Relaxed structures from a DFT study of these cases:
- bis(2,4-dimethylpentadienyl)ruthenium adsorbed on a full inhibitor layer of aniline (bound by aniline → C6H6N* + ½ H2; 1.9 per nm²) on bare Ru(0001)
- the reaction Ru(dmpd)2 → C14H21Ru* + H* (by C-H scission; Ru(dmpd)2 = bis(2,4-dimethylpentadienyl)ruthenium) at a full inhibitor layer of aniline (bound by aniline → C6H6N* + ½ H2; 1.9 per nm²) on bare Ru(0001)
- the reaction [C6H5N]H* + Ru(dmpd)2 → [C6H5N]Ru(dmpd)* + Hdmpd (Ru(dmpd)2 = bis(2,4-dimethylpentadienyl)ruthenium) at a full inhibitor layer of aniline (bound by aniline → C6H6N* + ½ H2; 1.9 per nm²) on bare Ru(0001)
- bis(2,4-dimethylpentadienyl)ruthenium adsorbed on a full inhibitor layer of aniline (bound by aniline → C6H6N* + ½ H2; 1.9 per nm²), less one molecule per cell, on bare Ru(0001)
- the reaction Ru(dmpd)2 → C14H21Ru* + H* (by C-H scission; Ru(dmpd)2 = bis(2,4-dimethylpentadienyl)ruthenium) at a full inhibitor layer of aniline (bound by aniline → C6H6N* + ½ H2; 1.9 per nm²), less one molecule per cell, on bare Ru(0001)

They can include metastable forms and reference structures, such as a clean host or a free molecule. Learned potentials proposed many of the starting structures, and made any amorphous part.

A slab (C32H40N3Ru101), relaxed in r2SCAN+rVV10 with the first 50 atoms held:
176
Lattice="13.485 0 0 -6.7425 11.6784 0 0 0 27.5" pbc="T T F"
Ru 0 1.557 6
Ru 2.697 1.557 6
Ru 5.394 1.557 6
Ru 8.091 1.557 6
Ru 10.788 1.557 6
Ru -1.349 3.893 6
Ru 1.348 3.893 6
Ru 4.045 3.893 6
Ru 6.742 3.893 6
Ru 9.439 3.893 6
Ru -2.697 6.229 6
Ru 0 6.229 6
Ru 2.697 6.229 6
Ru 5.394 6.229 6
Ru 8.091 6.229 6
Ru -4.046 8.564 6
Ru -1.349 8.564 6
Ru 1.348 8.564 6
Ru 4.045 8.564 6
Ru 6.742 8.564 6
Ru -5.394 10.9 6
Ru -2.697 10.9 6
Ru 0 10.9 6
Ru 2.697 10.9 6
Ru 5.394 10.9 6
Ru 1.348 0.779 8.126
Ru 4.045 0.779 8.126
Ru 6.742 0.779 8.126
Ru 9.439 0.779 8.126
Ru 12.136 0.779 8.126
Ru 0 3.114 8.126
Ru 2.697 3.114 8.126
Ru 5.394 3.114 8.126
Ru 8.091 3.114 8.126
Ru 10.788 3.114 8.126
Ru -1.349 5.45 8.126
Ru 1.348 5.45 8.126
Ru 4.045 5.45 8.126
Ru 6.742 5.45 8.126
Ru 9.439 5.45 8.126
Ru -2.697 7.786 8.126
Ru 0 7.786 8.126
Ru 2.697 7.786 8.126
Ru 5.394 7.786 8.126
Ru 8.091 7.786 8.126
Ru -4.046 10.121 8.126
Ru -1.349 10.121 8.126
Ru 1.348 10.121 8.126
Ru 4.045 10.121 8.126
Ru 6.742 10.121 8.126
Ru 2.689 1.563 10.238
Ru 8.098 1.552 10.248
Ru -1.349 3.893 10.227
Ru 1.346 3.903 10.25
Ru 4.054 3.894 10.249
Ru 6.747 3.882 10.246
Ru 5.398 6.228 10.223
Ru -1.344 8.558 10.242
Ru 4.041 8.566 10.243
Ru 6.748 8.563 10.249
Ru -2.691 10.9 10.225
Ru 5.402 1.548 10.26
Ru -0.005 1.555 10.254
Ru 10.798 1.557 10.258
Ru 9.441 3.9 10.251
Ru -2.704 6.233 10.262
Ru 0.005 6.22 10.27
Ru 2.697 6.234 10.262
Ru 8.085 6.233 10.276
Ru -4.043 8.565 10.265
Ru 1.35 8.565 10.259
Ru -5.389 10.904 10.256
Ru -0.002 10.908 10.268
Ru 2.702 10.91 10.255
Ru 5.398 10.9 10.261
Ru 12.149 0.72 12.312
Ru 1.343 0.777 12.299
Ru 4.026 0.835 12.31
Ru 9.451 0.761 12.29
Ru 0.037 3.086 12.318
Ru 2.703 3.123 12.267
Ru 5.413 3.114 12.29
Ru 8.118 3.088 12.271
Ru 10.775 3.103 12.344
Ru 4.053 5.439 12.317
Ru 6.782 5.395 12.343
Ru -1.358 5.495 12.34
Ru 9.451 5.457 12.298
Ru -2.677 7.787 12.291
Ru 0.035 7.808 12.284
Ru 2.668 7.833 12.3
Ru 5.394 7.817 12.308
Ru -4.048 10.13 12.319
Ru -1.315 10.09 12.349
Ru 1.396 10.103 12.292
Ru 4.048 10.154 12.295
Ru 6.72 10.156 12.287
Ru 6.776 0.803 12.368
Ru 1.368 5.469 12.364
Ru 8.109 7.792 12.356
C 2.891 0.055 14.391
C 5.385 0.11 14.432
C 4.115 0.809 14.439
C -1.195 2.556 14.424
C 5.594 4.761 14.426
C 4.308 6.857 14.401
C 6.801 6.943 14.446
C 5.523 7.63 14.434
N 6.532 0.849 14.485
C 11.023 3.225 14.495
C 0.046 3.279 14.45
C -2.466 4.66 14.452
C 0.026 4.732 14.452
C -1.249 5.419 14.495
N 1.217 5.39 14.505
C 4.322 5.428 14.468
C 6.823 5.496 14.494
N 7.939 7.694 14.499
C -2.602 9.622 14.457
C -3.863 10.302 14.474
C -1.354 10.333 14.489
H 1.966 0.574 14.659
H 12.316 1.5 14.69
H 5.636 3.702 14.694
H 10.097 5.169 14.739
H 3.385 7.365 14.679
H -2.596 8.571 14.749
H 3.441 4.919 14.841
H 1.064 6.363 14.773
H 8.724 7.099 14.767
H -4.736 9.777 14.845
H 2.052 10.309 14.774
H 7.293 0.288 14.865
H 4.11 1.811 14.856
H 10.173 2.705 14.924
H 0.93 2.814 14.874
H 7.708 5.008 14.893
H -1.262 6.429 14.893
H 5.506 8.625 14.864
H -0.483 9.862 14.932
H 1.234 8.72 15.203
H 9.458 0.204 15.364
C 2.556 10.827 15.588
H 5.542 10.88 15.63
C 1.164 8.488 16.263
C 3.638 10.199 16.285
H 0.262 7.939 16.53
C 4.905 10.973 16.521
H 11.434 0.357 16.647
C 3.525 8.918 16.888
C 2.332 8.138 17.001
H -0.91 11 16.991
H 2.598 6.051 17.357
H 5.469 10.617 17.385
H 4.37 8.598 17.493
Ru 1.804 10.182 17.508
C -0.125 11.177 17.719
H -1.491 8.919 17.793
H 6.765 0.546 17.934
C 2.341 6.953 17.925
H 1.35 6.791 18.352
H 10.15 0.667 18.525
H 8.377 1.026 18.633
C 9.147 0.269 18.656
H 3.061 7.065 18.738
C -0.023 10.173 18.732
C -1.051 9.074 18.778
H -0.641 8.129 19.138
H -1.862 9.369 19.451
C 2.303 10.819 19.518
C 1.091 10.067 19.608
H 4.419 10.583 19.778
H 1.112 9.191 20.252
C 3.495 10.336 20.301
H 3.465 9.259 20.474
H 3.53 10.835 21.275

A slab (C32H40N3Ru101), relaxed in r2SCAN+rVV10 with the first 50 atoms held:
176
Lattice="13.485 0 0 -6.7425 11.6784 0 0 0 27.5" pbc="T T F"
Ru 0 1.557 6
Ru 2.697 1.557 6
Ru 5.394 1.557 6
Ru 8.091 1.557 6
Ru 10.788 1.557 6
Ru -1.349 3.893 6
Ru 1.348 3.893 6
Ru 4.045 3.893 6
Ru 6.742 3.893 6
Ru 9.439 3.893 6
Ru -2.697 6.229 6
Ru 0 6.229 6
Ru 2.697 6.229 6
Ru 5.394 6.229 6
Ru 8.091 6.229 6
Ru -4.046 8.564 6
Ru -1.349 8.564 6
Ru 1.348 8.564 6
Ru 4.045 8.564 6
Ru 6.742 8.564 6
Ru -5.394 10.9 6
Ru -2.697 10.9 6
Ru 0 10.9 6
Ru 2.697 10.9 6
Ru 5.394 10.9 6
Ru 1.348 0.779 8.126
Ru 4.045 0.779 8.126
Ru 6.742 0.779 8.126
Ru 9.439 0.779 8.126
Ru 12.136 0.779 8.126
Ru 0 3.114 8.126
Ru 2.697 3.114 8.126
Ru 5.394 3.114 8.126
Ru 8.091 3.114 8.126
Ru 10.788 3.114 8.126
Ru -1.349 5.45 8.126
Ru 1.348 5.45 8.126
Ru 4.045 5.45 8.126
Ru 6.742 5.45 8.126
Ru 9.439 5.45 8.126
Ru -2.697 7.786 8.126
Ru 0 7.786 8.126
Ru 2.697 7.786 8.126
Ru 5.394 7.786 8.126
Ru 8.091 7.786 8.126
Ru -4.046 10.121 8.126
Ru -1.349 10.121 8.126
Ru 1.348 10.121 8.126
Ru 4.045 10.121 8.126
Ru 6.742 10.121 8.126
Ru 2.689 1.563 10.238
Ru 8.097 1.552 10.249
Ru -1.349 3.893 10.227
Ru 4.054 3.893 10.249
Ru 6.746 3.882 10.246
Ru 5.398 6.228 10.223
Ru -1.344 8.557 10.242
Ru 4.04 8.566 10.244
Ru 6.747 8.563 10.249
Ru -2.692 10.9 10.225
Ru 5.401 1.548 10.26
Ru -0.006 1.554 10.254
Ru 10.798 1.556 10.257
Ru 1.346 3.903 10.25
Ru 9.441 3.899 10.252
Ru -2.705 6.232 10.262
Ru 0.005 6.219 10.27
Ru 2.696 6.233 10.262
Ru 8.085 6.233 10.275
Ru -4.043 8.564 10.264
Ru 1.349 8.565 10.259
Ru -5.389 10.903 10.256
Ru -0.002 10.907 10.267
Ru 2.701 10.91 10.256
Ru 5.398 10.9 10.261
Ru 12.149 0.721 12.313
Ru 1.343 0.776 12.298
Ru 4.026 0.834 12.31
Ru 9.449 0.76 12.29
Ru 0.036 3.085 12.317
Ru 2.702 3.122 12.267
Ru 5.412 3.114 12.291
Ru 8.115 3.087 12.272
Ru 10.774 3.103 12.341
Ru 4.052 5.439 12.316
Ru 6.781 5.395 12.342
Ru -1.359 5.495 12.338
Ru 9.45 5.457 12.298
Ru -2.678 7.787 12.291
Ru 0.034 7.807 12.284
Ru 2.667 7.833 12.301
Ru 5.393 7.816 12.306
Ru -4.049 10.13 12.318
Ru -1.316 10.09 12.346
Ru 1.395 10.103 12.291
Ru 4.047 10.154 12.297
Ru 6.72 10.156 12.287
Ru 6.776 0.801 12.367
Ru 1.366 5.467 12.364
Ru 8.107 7.791 12.356
C 2.894 0.053 14.394
C 5.389 0.1 14.432
C 4.12 0.802 14.44
C -1.202 2.546 14.421
C 5.589 4.758 14.427
C 4.303 6.853 14.403
C 6.795 6.941 14.445
C 5.517 7.627 14.433
N 6.538 0.835 14.486
C 11.017 3.216 14.493
C 0.039 3.269 14.45
C -2.473 4.649 14.454
C 0.02 4.721 14.45
C -1.255 5.409 14.493
N 1.21 5.38 14.505
C 4.318 5.425 14.467
C 6.818 5.493 14.493
N 7.933 7.692 14.497
C -2.604 9.617 14.455
C -3.863 10.3 14.473
C -1.354 10.324 14.488
H 1.971 0.574 14.663
H 12.308 1.488 14.685
H 5.632 3.699 14.695
H 10.091 5.158 14.741
H 3.38 7.36 14.681
H -2.602 8.564 14.742
H 3.434 4.913 14.833
H 1.057 6.353 14.777
H 8.717 7.098 14.769
H -4.738 9.776 14.839
H 2.132 10.358 14.786
H 7.299 0.27 14.861
H 4.118 1.805 14.855
H 10.163 2.693 14.91
H 0.923 2.802 14.871
H 7.703 5.005 14.891
H -1.268 6.418 14.894
H 5.498 8.623 14.859
H -0.483 9.849 14.923
H 1.29 8.769 15.173
H 9.536 0.236 15.419
C 2.625 10.856 15.618
H 5.621 10.855 15.734
C 1.198 8.521 16.227
C 3.685 10.206 16.327
H 0.284 7.977 16.466
C 4.956 10.962 16.601
H 11.496 0.35 16.717
C 3.547 8.916 16.907
C 2.346 8.145 16.981
H -0.861 11.058 16.959
H 2.594 6.051 17.306
H 4.378 8.579 17.523
Ru 1.829 10.185 17.513
H 5.484 10.601 17.486
H -1.493 8.973 17.699
C -0.089 11.205 17.707
H 6.815 0.565 17.948
C 2.323 6.942 17.883
H 1.319 6.777 18.275
H 10.184 0.624 18.611
C 9.173 0.238 18.712
H 8.415 1.007 18.69
H 3.019 7.036 18.718
C -1.068 9.094 18.697
C -0.022 10.178 18.697
H -0.68 8.132 19.037
H -1.886 9.383 19.363
C 2.295 10.771 19.546
C 1.072 10.033 19.592
H 4.401 10.499 19.844
H 1.067 9.142 20.216
C 3.463 10.257 20.344
H 3.416 9.177 20.495
H 3.486 10.738 21.327

A slab (C32H40N3Ru101), relaxed in r2SCAN+rVV10 with the first 50 atoms held:
176
Lattice="13.485 0 0 -6.7425 11.6784 0 0 0 27.5" pbc="T T F"
Ru 0 1.557 6
Ru 2.697 1.557 6
Ru 5.394 1.557 6
Ru 8.091 1.557 6
Ru 10.788 1.557 6
Ru -1.349 3.893 6
Ru 1.348 3.893 6
Ru 4.045 3.893 6
Ru 6.742 3.893 6
Ru 9.439 3.893 6
Ru -2.697 6.229 6
Ru 0 6.229 6
Ru 2.697 6.229 6
Ru 5.394 6.229 6
Ru 8.091 6.229 6
Ru -4.046 8.564 6
Ru -1.349 8.564 6
Ru 1.348 8.564 6
Ru 4.045 8.564 6
Ru 6.742 8.564 6
Ru -5.394 10.9 6
Ru -2.697 10.9 6
Ru 0 10.9 6
Ru 2.697 10.9 6
Ru 5.394 10.9 6
Ru 1.348 0.779 8.126
Ru 4.045 0.779 8.126
Ru 6.742 0.779 8.126
Ru 9.439 0.779 8.126
Ru 12.136 0.779 8.126
Ru 0 3.114 8.126
Ru 2.697 3.114 8.126
Ru 5.394 3.114 8.126
Ru 8.091 3.114 8.126
Ru 10.788 3.114 8.126
Ru -1.349 5.45 8.126
Ru 1.348 5.45 8.126
Ru 4.045 5.45 8.126
Ru 6.742 5.45 8.126
Ru 9.439 5.45 8.126
Ru -2.697 7.786 8.126
Ru 0 7.786 8.126
Ru 2.697 7.786 8.126
Ru 5.394 7.786 8.126
Ru 8.091 7.786 8.126
Ru -4.046 10.121 8.126
Ru -1.349 10.121 8.126
Ru 1.348 10.121 8.126
Ru 4.045 10.121 8.126
Ru 6.742 10.121 8.126
Ru -0.006 1.558 10.245
Ru 2.687 1.563 10.244
Ru -1.346 3.89 10.232
Ru 4.053 3.893 10.247
Ru 6.748 3.883 10.249
Ru 5.4 6.222 10.221
Ru -1.352 8.56 10.236
Ru 4.04 8.551 10.223
Ru -2.696 10.902 10.224
Ru 5.397 1.549 10.259
Ru 8.097 1.553 10.268
Ru 10.804 1.564 10.256
Ru 1.342 3.9 10.25
Ru 9.44 3.898 10.253
Ru -2.707 6.235 10.26
Ru -0.001 6.217 10.258
Ru 2.697 6.226 10.252
Ru 8.084 6.234 10.273
Ru -4.046 8.567 10.262
Ru 1.354 8.566 10.261
Ru 6.742 8.559 10.25
Ru -5.386 10.91 10.25
Ru -0.007 10.911 10.258
Ru 2.701 10.893 10.257
Ru 5.388 10.902 10.257
Ru 12.119 0.715 12.34
Ru 1.338 0.791 12.291
Ru 4.022 0.838 12.315
Ru 6.76 0.809 12.347
Ru 9.462 0.768 12.324
Ru 0.033 3.094 12.348
Ru 2.699 3.127 12.265
Ru 5.409 3.12 12.29
Ru 8.121 3.101 12.277
Ru 10.788 3.134 12.335
Ru 4.05 5.443 12.322
Ru -1.372 5.511 12.343
Ru 1.364 5.482 12.341
Ru 9.452 5.463 12.294
Ru -2.687 7.799 12.284
Ru 0.016 7.805 12.268
Ru 2.659 7.809 12.301
Ru 5.395 7.807 12.293
Ru -4.049 10.137 12.317
Ru -1.32 10.095 12.343
Ru 1.341 10.09 12.298
Ru 6.749 10.141 12.279
Ru 6.782 5.393 12.351
Ru 8.098 7.795 12.354
Ru 4.064 10.149 12.364
H 2.683 9.326 13.376
C 4.165 11.538 13.942
H 9.895 0.389 14.161
C 2.929 0.065 14.4
C 5.423 0.114 14.433
C 4.153 0.812 14.445
C 5.644 4.706 14.423
C -2.427 4.778 14.429
C 0.063 4.901 14.448
C 4.279 6.751 14.421
C 6.77 6.933 14.434
C 5.466 7.574 14.418
N 6.56 0.869 14.465
C -1.1 2.714 14.5
C 11.093 3.341 14.483
C 0.113 3.453 14.487
C 4.347 5.33 14.477
C 6.843 5.488 14.498
C -1.227 5.559 14.492
N 1.239 5.575 14.477
N 7.885 7.722 14.491
C -2.571 9.631 14.453
C -3.832 10.312 14.472
C -1.32 10.336 14.487
H 6.523 10.268 14.497
H 2.014 0.598 14.667
H 5.726 3.649 14.692
H 10.123 5.271 14.698
H 1.066 6.564 14.669
H 3.349 7.23 14.722
H -2.57 8.579 14.741
H 7.354 0.318 14.787
H 12.428 1.69 14.824
H 8.682 7.156 14.784
H 4.152 1.816 14.856
H 10.259 2.812 14.935
H 1.017 3.016 14.9
H 3.489 4.784 14.852
H 7.748 5.036 14.895
H -1.261 6.575 14.874
H 5.391 8.551 14.883
H -4.699 9.787 14.857
H -0.441 9.843 14.889
H 2.107 10.454 15.123
C 4.762 11.341 15.201
H 0.126 0.114 15.317
C 6.203 10.921 15.325
H 6.383 10.374 16.25
C 1.957 10.787 16.152
C 10.905 0.106 16.443
H 0.943 10.686 16.53
H 2.253 6.389 16.681
C 9.514 0.113 16.757
H 0.92 7.528 16.948
H 6.6 7.827 16.933
H 11.564 0.636 17.132
Ru 3.557 9.815 17.174
H 8.602 1.941 17.385
C 1.763 7.018 17.424
H 4.413 6.952 17.36
C 8.979 1.012 17.829
H 7.19 9.241 17.818
C 6.546 8.363 17.881
C 4.1 7.812 17.952
C 2.698 8.014 18.046
H 1.343 6.36 18.193
C 5.139 8.74 18.264
H 8.149 0.542 18.359
H 1.146 9.407 18.498
H 9.754 1.274 18.551
H 6.97 7.717 18.657
C 2.205 9.214 18.662
H 5.688 10.713 18.831
C 4.853 10.014 18.857
H 2.532 9.504 19.654
H 4.264 10.111 19.761

A slab (C32H40N3Ru101), relaxed in r2SCAN+rVV10 with the first 50 atoms held:
176
Lattice="13.485 0 0 -6.7425 11.6784 0 0 0 27.5" pbc="T T F"
Ru 0 1.557 6
Ru 2.697 1.557 6
Ru 5.394 1.557 6
Ru 8.091 1.557 6
Ru 10.788 1.557 6
Ru -1.349 3.893 6
Ru 1.348 3.893 6
Ru 4.045 3.893 6
Ru 6.742 3.893 6
Ru 9.439 3.893 6
Ru -2.697 6.229 6
Ru 0 6.229 6
Ru 2.697 6.229 6
Ru 5.394 6.229 6
Ru 8.091 6.229 6
Ru -4.046 8.564 6
Ru -1.349 8.564 6
Ru 1.348 8.564 6
Ru 4.045 8.564 6
Ru 6.742 8.564 6
Ru -5.394 10.9 6
Ru -2.697 10.9 6
Ru 0 10.9 6
Ru 2.697 10.9 6
Ru 5.394 10.9 6
Ru 1.348 0.779 8.126
Ru 4.045 0.779 8.126
Ru 6.742 0.779 8.126
Ru 9.439 0.779 8.126
Ru 12.136 0.779 8.126
Ru 0 3.114 8.126
Ru 2.697 3.114 8.126
Ru 5.394 3.114 8.126
Ru 8.091 3.114 8.126
Ru 10.788 3.114 8.126
Ru -1.349 5.45 8.126
Ru 1.348 5.45 8.126
Ru 4.045 5.45 8.126
Ru 6.742 5.45 8.126
Ru 9.439 5.45 8.126
Ru -2.697 7.786 8.126
Ru 0 7.786 8.126
Ru 2.697 7.786 8.126
Ru 5.394 7.786 8.126
Ru 8.091 7.786 8.126
Ru -4.046 10.121 8.126
Ru -1.349 10.121 8.126
Ru 1.348 10.121 8.126
Ru 4.045 10.121 8.126
Ru 6.742 10.121 8.126
Ru -0.006 1.559 10.246
Ru 2.687 1.563 10.243
Ru -1.347 3.891 10.232
Ru 4.055 3.894 10.248
Ru 6.75 3.882 10.249
Ru 5.4 6.221 10.221
Ru -1.354 8.56 10.236
Ru 4.043 8.552 10.217
Ru 6.744 8.557 10.249
Ru -2.696 10.902 10.223
Ru 2.701 10.895 10.247
Ru 5.398 1.55 10.258
Ru 8.098 1.554 10.268
Ru 10.804 1.565 10.258
Ru 1.342 3.899 10.25
Ru 9.44 3.898 10.254
Ru -2.706 6.236 10.259
Ru -0.002 6.218 10.256
Ru 2.698 6.229 10.259
Ru 8.085 6.234 10.274
Ru -4.046 8.565 10.262
Ru 1.353 8.567 10.261
Ru -5.386 10.911 10.25
Ru -0.002 10.912 10.26
Ru 5.388 10.903 10.26
Ru 12.122 0.71 12.347
Ru 1.339 0.791 12.291
Ru 4.02 0.839 12.313
Ru 6.759 0.81 12.346
Ru 9.46 0.751 12.325
Ru 0.034 3.093 12.345
Ru 2.699 3.126 12.266
Ru 5.408 3.12 12.29
Ru 8.12 3.101 12.278
Ru 10.785 3.133 12.34
Ru 4.049 5.444 12.323
Ru 6.783 5.394 12.35
Ru -1.369 5.509 12.34
Ru 1.365 5.468 12.338
Ru 9.453 5.462 12.295
Ru -2.686 7.796 12.286
Ru 0.018 7.808 12.288
Ru 2.676 7.825 12.308
Ru 5.388 7.812 12.288
Ru -4.051 10.135 12.318
Ru -1.33 10.108 12.331
Ru 1.36 10.095 12.302
Ru 4.063 10.143 12.325
Ru 6.751 10.142 12.276
Ru 8.098 7.795 12.356
H 1.334 8.563 13.435
C 4.145 11.494 13.932
H 9.886 0.367 14.155
C 2.903 0.077 14.393
C 5.396 0.128 14.43
C 4.127 0.825 14.444
C 5.634 4.716 14.424
C -2.434 4.762 14.436
C 0.057 4.86 14.449
C 4.269 6.761 14.415
C 6.762 6.942 14.428
C 5.457 7.583 14.409
N 6.535 0.882 14.461
C -1.129 2.684 14.495
C 11.073 3.326 14.491
C 0.093 3.413 14.484
C 4.337 5.339 14.478
C -1.226 5.532 14.49
N 1.239 5.525 14.482
C 6.835 5.497 14.497
N 7.876 7.731 14.493
C -2.598 9.643 14.452
C -3.857 10.324 14.473
C -1.348 10.35 14.477
H 6.527 10.252 14.488
H 1.986 0.609 14.657
H 5.715 3.659 14.694
H 10.12 5.264 14.705
H 1.065 6.515 14.662
H 3.34 7.242 14.721
H -2.593 8.59 14.738
H 7.328 0.331 14.788
H 12.389 1.656 14.813
H 8.672 7.163 14.788
H 4.125 1.83 14.853
H 10.231 2.803 14.935
H 0.99 2.966 14.902
H 3.477 4.795 14.852
H 7.737 5.045 14.898
H -1.249 6.549 14.871
H 5.384 8.558 14.876
H -4.725 9.799 14.857
H -0.469 9.851 14.867
H 2.039 10.419 15.051
C 4.727 11.265 15.194
C 6.173 10.863 15.334
H 0.078 0.068 15.378
C 1.882 10.728 16.087
H 6.344 10.285 16.243
H 0.861 10.649 16.449
C 4.11 11.658 16.442
C 9.46 0.008 16.734
H 1.608 6.436 16.781
H 6.046 6.968 16.99
H 0.496 7.806 16.98
Ru 3.429 9.669 17.109
H 11.508 0.467 17.163
H 6.845 8.522 17.242
H 3.847 6.7 17.321
H 8.627 1.857 17.397
C 1.239 7.183 17.485
C 6.187 7.782 17.702
C 8.936 0.895 17.821
C 3.693 7.61 17.899
C 2.348 8.027 18.042
C 4.876 8.377 18.144
H 8.064 0.458 18.307
H 0.721 6.656 18.294
H 1.074 9.666 18.547
H 9.7 1.09 18.576
H 6.715 7.38 18.573
H 5.779 10.231 18.64
C 2.092 9.297 18.665
C 4.84 9.686 18.722
H 2.503 9.519 19.644
H 4.318 9.901 19.646

A slab (C32H40N3Ru101), relaxed in r2SCAN+rVV10 with the first 50 atoms held:
176
Lattice="13.485 0 0 -6.7425 11.6784 0 0 0 27.5" pbc="T T F"
Ru 0 1.557 6
Ru 2.697 1.557 6
Ru 5.394 1.557 6
Ru 8.091 1.557 6
Ru 10.788 1.557 6
Ru -1.349 3.893 6
Ru 1.348 3.893 6
Ru 4.045 3.893 6
Ru 6.742 3.893 6
Ru 9.439 3.893 6
Ru -2.697 6.229 6
Ru 0 6.229 6
Ru 2.697 6.229 6
Ru 5.394 6.229 6
Ru 8.091 6.229 6
Ru -4.046 8.564 6
Ru -1.349 8.564 6
Ru 1.348 8.564 6
Ru 4.045 8.564 6
Ru 6.742 8.564 6
Ru -5.394 10.9 6
Ru -2.697 10.9 6
Ru 0 10.9 6
Ru 2.697 10.9 6
Ru 5.394 10.9 6
Ru 1.348 0.779 8.126
Ru 4.045 0.779 8.126
Ru 6.742 0.779 8.126
Ru 9.439 0.779 8.126
Ru 12.136 0.779 8.126
Ru 0 3.114 8.126
Ru 2.697 3.114 8.126
Ru 5.394 3.114 8.126
Ru 8.091 3.114 8.126
Ru 10.788 3.114 8.126
Ru -1.349 5.45 8.126
Ru 1.348 5.45 8.126
Ru 4.045 5.45 8.126
Ru 6.742 5.45 8.126
Ru 9.439 5.45 8.126
Ru -2.697 7.786 8.126
Ru 0 7.786 8.126
Ru 2.697 7.786 8.126
Ru 5.394 7.786 8.126
Ru 8.091 7.786 8.126
Ru -4.046 10.121 8.126
Ru -1.349 10.121 8.126
Ru 1.348 10.121 8.126
Ru 4.045 10.121 8.126
Ru 6.742 10.121 8.126
Ru 0.009 1.565 10.247
Ru 2.681 1.564 10.242
Ru 10.779 1.572 10.245
Ru -1.343 3.891 10.24
Ru 1.345 3.907 10.243
Ru 4.058 3.887 10.246
Ru 6.744 3.872 10.246
Ru 9.444 3.9 10.233
Ru 5.4 6.227 10.221
Ru -1.348 8.557 10.224
Ru 4.039 8.575 10.235
Ru -5.387 10.911 10.246
Ru -2.7 10.905 10.213
Ru 5.413 1.542 10.274
Ru 8.099 1.548 10.252
Ru -2.706 6.229 10.262
Ru 0.003 6.214 10.262
Ru 2.697 6.236 10.261
Ru 8.084 6.231 10.269
Ru -4.048 8.559 10.259
Ru 1.359 8.578 10.266
Ru 6.745 8.561 10.251
Ru 0.017 10.919 10.275
Ru 2.706 10.9 10.269
Ru 5.389 10.887 10.255
Ru 12.14 0.783 12.236
Ru 1.37 0.785 12.301
Ru 4.008 0.842 12.316
Ru 9.432 0.786 12.331
Ru 2.699 3.132 12.263
Ru 5.412 3.125 12.3
Ru 8.129 3.085 12.268
Ru 10.803 3.136 12.349
Ru 4.052 5.44 12.325
Ru 6.789 5.37 12.342
Ru 9.448 5.444 12.281
Ru -1.367 5.511 12.34
Ru -2.695 7.797 12.281
Ru -0.007 7.806 12.257
Ru 2.699 7.797 12.275
Ru 5.399 7.78 12.289
Ru -4.064 10.107 12.334
Ru -1.36 10.105 12.263
Ru 6.759 10.128 12.277
Ru 6.761 0.796 12.439
Ru 0.033 3.077 12.402
Ru 1.373 5.512 12.352
Ru 8.094 7.767 12.352
Ru 1.353 10.099 12.399
Ru 4.139 10.139 12.456
H 2.116 9.3 13.889
C 4.086 11.617 13.978
H 11.59 0.763 14.076
C -1.679 10.265 14.348
H 6.635 11.057 14.315
C 5.142 0.044 14.358
C 2.665 0.171 14.409
H 9.833 0.373 14.356
N 6.379 0.656 14.415
C 5.696 4.543 14.39
C -2.313 4.725 14.44
C 4.307 6.569 14.423
C 6.804 6.774 14.428
C 5.494 7.391 14.391
C -2.982 9.643 14.392
C 3.945 0.835 14.457
C -0.8 2.781 14.535
C 11.328 3.297 14.473
C 0.332 3.625 14.512
C 0.156 5.061 14.459
C 4.389 5.153 14.468
C 6.892 5.337 14.49
C -1.187 5.606 14.489
N 1.278 5.817 14.493
N 7.901 7.593 14.486
C -4.167 10.415 14.485
H 1.033 6.799 14.639
H 1.795 0.748 14.733
H 5.79 3.485 14.656
H 10.199 5.129 14.721
H -3.034 8.602 14.711
H 3.385 7.035 14.757
H 8.711 7.041 14.768
H -5.06 9.931 14.849
C 4.577 10.491 14.763
H -0.646 1.788 14.938
H 4.02 1.832 14.881
H 1.284 3.278 14.903
H 3.548 4.592 14.857
H 7.801 4.882 14.87
H -1.311 6.62 14.862
H 5.413 8.351 14.863
C 1.526 9.62 14.874
H -0.879 9.752 14.854
H 10.549 2.733 14.969
H 0.686 8.932 15.018
C 6.042 10.613 15.136
H 8.481 2.624 15.228
Ru 1.12 11.58 15.265
H 6.498 9.665 15.419
C 3.847 9.793 15.777
C 2.53 9.452 15.92
H 6.153 11.296 15.992
H 10.715 1.169 16.175
C 8.206 2.492 16.287
H 7.131 2.647 16.374
H 4.481 9.466 16.6
H -1.179 11.284 16.579
C 8.607 1.112 16.83
C -0.156 10.966 16.821
H 8.717 3.281 16.859
H -0.208 9.87 16.895
H 1.383 7.955 16.977
C 10.113 1.032 17.071
C 2.129 8.727 17.181
H 10.382 0.076 17.519
H 2.999 8.248 17.634
H 10.4 1.825 17.777
H 1.703 9.411 17.92
C 7.914 0.805 18.119
C 0.206 11.572 18.135
H 8.236 1.331 19.02
H -1.636 11.336 19.205
C -0.566 11.155 19.347
H -0.457 10.079 19.524
H 6.502 0.007 20.242
